Relaxed structures from a DFT study of XeF2 adsorbed on bare monoclinic HfO2(-111)

They can include metastable forms and reference structures, such as a clean host or a free molecule. Learned potentials proposed many of the starting structures, and made any amorphous part.

A slab (F2Hf36O72Xe), relaxed in r2SCAN+rVV10 with the first 36 atoms held:
111
Lattice="11.8704 0 0 -4.9449 11.0328 0 0 0 30" pbc="T T F"
O 7.925 3.174 5
O 2.319 6.852 5
O -3.286 10.529 5
O 10.59 0.415 5.448
O 4.985 4.093 5.448
O -0.62 7.771 5.448
O 4.385 0.5 5.553
O -1.22 4.177 5.553
O 5.045 7.855 5.553
O 8.164 0.628 5.949
Hf 9.442 2.306 5.904
O 2.559 4.306 5.949
Hf 3.837 5.984 5.904
O -3.046 7.983 5.949
Hf -1.768 9.662 5.904
O 1.771 1.988 6.135
O 8.036 5.665 6.135
O 2.431 9.343 6.135
Hf 3.791 2.556 6.16
Hf -1.815 6.234 6.16
Hf 4.451 9.911 6.16
Hf 6.25 0.095 6.445
Hf 0.579 0.316 6.425
Hf 0.645 3.773 6.445
Hf 6.844 3.994 6.425
Hf 6.91 7.45 6.445
Hf 1.239 7.671 6.425
O 5.826 2.099 6.943
O 0.221 5.776 6.943
O 6.486 9.454 6.943
O -0.571 2.208 7.154
O 5.695 5.886 7.154
O 0.089 9.564 7.154
O 8.513 3.061 7.492
O 2.908 6.738 7.492
O -2.697 10.416 7.492
O 3.739 2.893 8.131
O -1.866 6.575 8.129
O 4.395 10.255 8.136
O 6.643 0.181 8.5
O 1.032 3.859 8.495
O 7.294 7.537 8.496
O 0.225 0.265 8.735
O 6.49 3.938 8.735
O 0.887 7.62 8.734
Hf 5.492 2.019 9.032
Hf -0.12 5.7 9.031
Hf 6.135 9.387 9.046
O 4.215 0.431 9.19
O -1.394 4.11 9.184
O 4.871 7.784 9.191
Hf -0.287 2.24 9.274
Hf 5.98 5.917 9.265
Hf 0.376 9.599 9.273
Hf 8.54 3.541 9.498
Hf 2.932 7.217 9.497
Hf -2.67 10.896 9.497
O 9.646 1.674 9.59
O 4.038 5.347 9.577
O -1.564 9.026 9.579
Hf 2.768 3.755 9.738
Hf -2.84 7.433 9.735
Hf 8.389 0.068 9.767
O 1.761 1.841 10.042
O 8.026 5.52 10.035
O 2.42 9.195 10.053
O 7.224 1.914 10.285
O 1.611 5.593 10.276
O -3.985 9.273 10.269
O 4.516 2.88 10.646
O -1.093 6.556 10.645
O 5.17 10.223 10.669
O -0.253 2.755 11.274
O 6.013 6.405 11.272
O 0.402 10.088 11.281
O 8.814 3.594 11.616
O 3.212 7.237 11.606
O -2.371 10.928 11.614
O 2.431 3.686 11.831
O -3.181 7.362 11.826
O 8.042 0.006 11.87
Hf 1.407 1.79 12.335
Hf 7.604 2.022 12.328
Hf 7.675 5.471 12.348
Hf 1.996 5.684 12.325
Hf 2.067 9.141 12.346
Hf -3.607 9.368 12.31
O 0.215 0.123 12.555
Hf 4.459 3.224 12.614
O 6.475 3.804 12.638
Hf -1.146 6.908 12.612
O 0.871 7.476 12.622
Hf 5.118 10.597 12.701
O 5.692 1.482 12.844
Hf 5.061 7.145 12.842
Hf -1.192 3.481 12.867
O 0.089 5.165 12.855
O 6.367 8.832 12.875
Hf -0.531 10.835 12.868
O 9.464 1.654 13.215
O 3.864 5.291 13.225
O -1.751 8.963 13.23
O 3.262 1.688 13.327
O -2.343 5.375 13.331
O 3.917 8.989 13.326
O 0.321 2.596 13.766
O 6.581 6.292 13.779
O 0.983 9.955 13.776
F 5.51 10.674 14.905
Xe 5.916 9.02 16.108
F 6.298 7.536 17.329

A slab (F2Hf36O72Xe), relaxed in r2SCAN+rVV10 with the first 36 atoms held:
111
Lattice="11.8704 0 0 -4.9449 11.0328 0 0 0 30" pbc="T T F"
O 7.925 3.174 5
O 2.319 6.852 5
O -3.286 10.529 5
O 10.59 0.415 5.448
O 4.985 4.093 5.448
O -0.62 7.771 5.448
O 4.385 0.5 5.553
O -1.22 4.177 5.553
O 5.045 7.855 5.553
O 8.164 0.628 5.949
Hf 9.442 2.306 5.904
O 2.559 4.306 5.949
Hf 3.837 5.984 5.904
O -3.046 7.983 5.949
Hf -1.768 9.662 5.904
O 1.771 1.988 6.135
O 8.036 5.665 6.135
O 2.431 9.343 6.135
Hf 3.791 2.556 6.16
Hf -1.815 6.234 6.16
Hf 4.451 9.911 6.16
Hf 6.25 0.095 6.445
Hf 0.579 0.316 6.425
Hf 0.645 3.773 6.445
Hf 6.844 3.994 6.425
Hf 6.91 7.45 6.445
Hf 1.239 7.671 6.425
O 5.826 2.099 6.943
O 0.221 5.776 6.943
O 6.486 9.454 6.943
O -0.571 2.208 7.154
O 5.695 5.886 7.154
O 0.089 9.564 7.154
O 8.513 3.061 7.492
O 2.908 6.738 7.492
O -2.697 10.416 7.492
O 3.733 2.879 8.134
O -1.872 6.571 8.131
O 4.392 10.24 8.126
O 6.63 0.182 8.495
O 1.032 3.852 8.499
O 7.295 7.53 8.497
O 0.227 0.263 8.729
O 6.494 3.939 8.731
O 0.887 7.615 8.732
Hf 5.483 2.019 9.034
Hf -0.12 5.701 9.028
Hf 6.154 9.378 9.038
O 4.214 0.427 9.225
O -1.387 4.108 9.204
O 4.884 7.781 9.231
Hf -0.287 2.235 9.276
Hf 5.978 5.909 9.273
Hf 0.377 9.592 9.273
Hf 8.54 3.541 9.496
Hf 2.935 7.211 9.497
Hf -2.679 10.875 9.511
O 9.636 1.682 9.565
O 4.028 5.34 9.551
O -1.561 9.022 9.573
Hf 8.369 0.082 9.732
Hf 2.766 3.748 9.745
Hf -2.847 7.444 9.75
O 8.032 5.52 10.049
O 2.428 9.189 10.04
O 1.763 1.822 10.059
O 7.221 1.923 10.28
O 1.616 5.592 10.28
O -3.985 9.275 10.278
O 4.529 2.9 10.648
O -1.09 6.565 10.633
O 5.169 10.285 10.607
O -0.27 2.693 11.291
O 5.973 6.278 11.296
O 0.412 10.059 11.283
O 8.813 3.582 11.624
O 3.225 7.236 11.619
O -2.404 10.892 11.656
O 2.425 3.665 11.833
O -3.185 7.356 11.845
O 3.089 11.029 11.829
Hf 7.611 2.006 12.333
Hf 7.678 5.447 12.343
Hf 2.009 5.667 12.331
Hf 1.404 1.764 12.355
Hf 2.076 9.131 12.354
Hf -3.607 9.348 12.409
Hf 4.465 3.212 12.62
Hf -1.121 6.888 12.593
O 0.897 7.452 12.647
O 6.278 8.789 12.58
Hf 5.113 10.557 12.581
O 0.195 0.098 12.658
O 6.495 3.783 12.717
O 5.694 1.461 12.809
O 0.093 5.134 12.823
Hf 5.066 7.143 12.844
Hf -1.19 3.457 12.879
Hf -0.518 10.813 12.862
O 9.465 1.611 13.224
O 3.863 5.261 13.237
O -1.646 8.902 13.189
O 3.271 1.674 13.327
O 3.926 9.032 13.348
O -2.337 5.368 13.353
O 0.328 2.594 13.782
O 6.626 6.346 13.781
O 1.002 9.957 13.78
F -3.903 9.252 14.628
Xe -3.247 7.701 15.884
F -2.64 6.306 17.117

A slab (F2Hf36O72Xe), relaxed in r2SCAN+rVV10 with the first 36 atoms held:
111
Lattice="11.8704 0 0 -4.9449 11.0328 0 0 0 30" pbc="T T F"
O 7.925 3.174 5
O 2.319 6.852 5
O -3.286 10.529 5
O 10.59 0.415 5.448
O 4.985 4.093 5.448
O -0.62 7.771 5.448
O 4.385 0.5 5.553
O -1.22 4.177 5.553
O 5.045 7.855 5.553
O 8.164 0.628 5.949
Hf 9.442 2.306 5.904
O 2.559 4.306 5.949
Hf 3.837 5.984 5.904
O -3.046 7.983 5.949
Hf -1.768 9.662 5.904
O 1.771 1.988 6.135
O 8.036 5.665 6.135
O 2.431 9.343 6.135
Hf 3.791 2.556 6.16
Hf -1.815 6.234 6.16
Hf 4.451 9.911 6.16
Hf 6.25 0.095 6.445
Hf 0.579 0.316 6.425
Hf 0.645 3.773 6.445
Hf 6.844 3.994 6.425
Hf 6.91 7.45 6.445
Hf 1.239 7.671 6.425
O 5.826 2.099 6.943
O 0.221 5.776 6.943
O 6.486 9.454 6.943
O -0.571 2.208 7.154
O 5.695 5.886 7.154
O 0.089 9.564 7.154
O 8.513 3.061 7.492
O 2.908 6.738 7.492
O -2.697 10.416 7.492
O 3.72 2.909 8.142
O -1.863 6.568 8.126
O 4.404 10.263 8.123
O 6.633 0.183 8.494
O 1.052 3.854 8.511
O 7.301 7.533 8.489
O 0.243 0.275 8.729
O 6.498 3.955 8.732
O 0.884 7.611 8.741
Hf 6.143 9.374 9.033
Hf 5.449 2.051 9.066
Hf -0.085 5.685 9.051
O 4.204 0.422 9.178
O -1.389 4.11 9.171
O 4.865 7.798 9.169
Hf -0.277 2.255 9.27
Hf 5.965 5.935 9.293
Hf 0.378 9.602 9.269
Hf 8.541 3.539 9.483
Hf 2.919 7.202 9.496
Hf -2.67 10.886 9.489
O 9.65 1.679 9.565
O 4.04 5.358 9.563
O -1.567 9.017 9.579
Hf 8.37 0.093 9.72
Hf -2.833 7.426 9.722
Hf 2.809 3.762 9.845
O 2.429 9.207 10.023
O 1.769 1.836 10.092
O 8.018 5.516 10.064
O 7.232 1.932 10.264
O 1.629 5.588 10.335
O -3.999 9.262 10.274
O -1.126 6.508 10.634
O 5.2 10.262 10.639
O 4.502 2.861 10.675
O -0.26 2.748 11.265
O 6.017 6.481 11.275
O 0.418 10.105 11.254
O 8.849 3.577 11.593
O 3.222 7.305 11.562
O -2.408 10.883 11.585
O 8.039 0.017 11.808
O -3.171 7.363 11.834
O 2.4 3.681 11.985
Hf 1.467 1.758 12.299
Hf 7.621 2.002 12.308
Hf 7.659 5.455 12.282
Hf 2.104 9.12 12.284
Hf -3.595 9.332 12.324
O 0.797 7.532 12.437
Hf 2.052 5.751 12.479
O 6.537 3.782 12.635
Hf -1.151 6.903 12.594
Hf 5.132 10.629 12.602
O 0.229 0.122 12.709
O 5.763 1.389 12.827
Hf -1.209 3.504 12.826
Hf -0.558 10.802 12.838
Hf 4.508 3.187 12.894
O 0.105 5.173 12.889
O 4.099 5.218 12.851
Hf 4.944 7.173 12.889
O 6.397 8.823 12.888
O 9.509 1.614 13.185
O -1.716 8.948 13.206
O 3.244 1.524 13.291
O -2.365 5.351 13.289
O 3.965 9.124 13.252
O 0.298 2.565 13.76
O 6.545 6.309 13.766
O 0.987 9.924 13.761
F 2.856 6.914 14.028
F 4.735 3.316 14.796
Xe 1.812 4.425 16.12
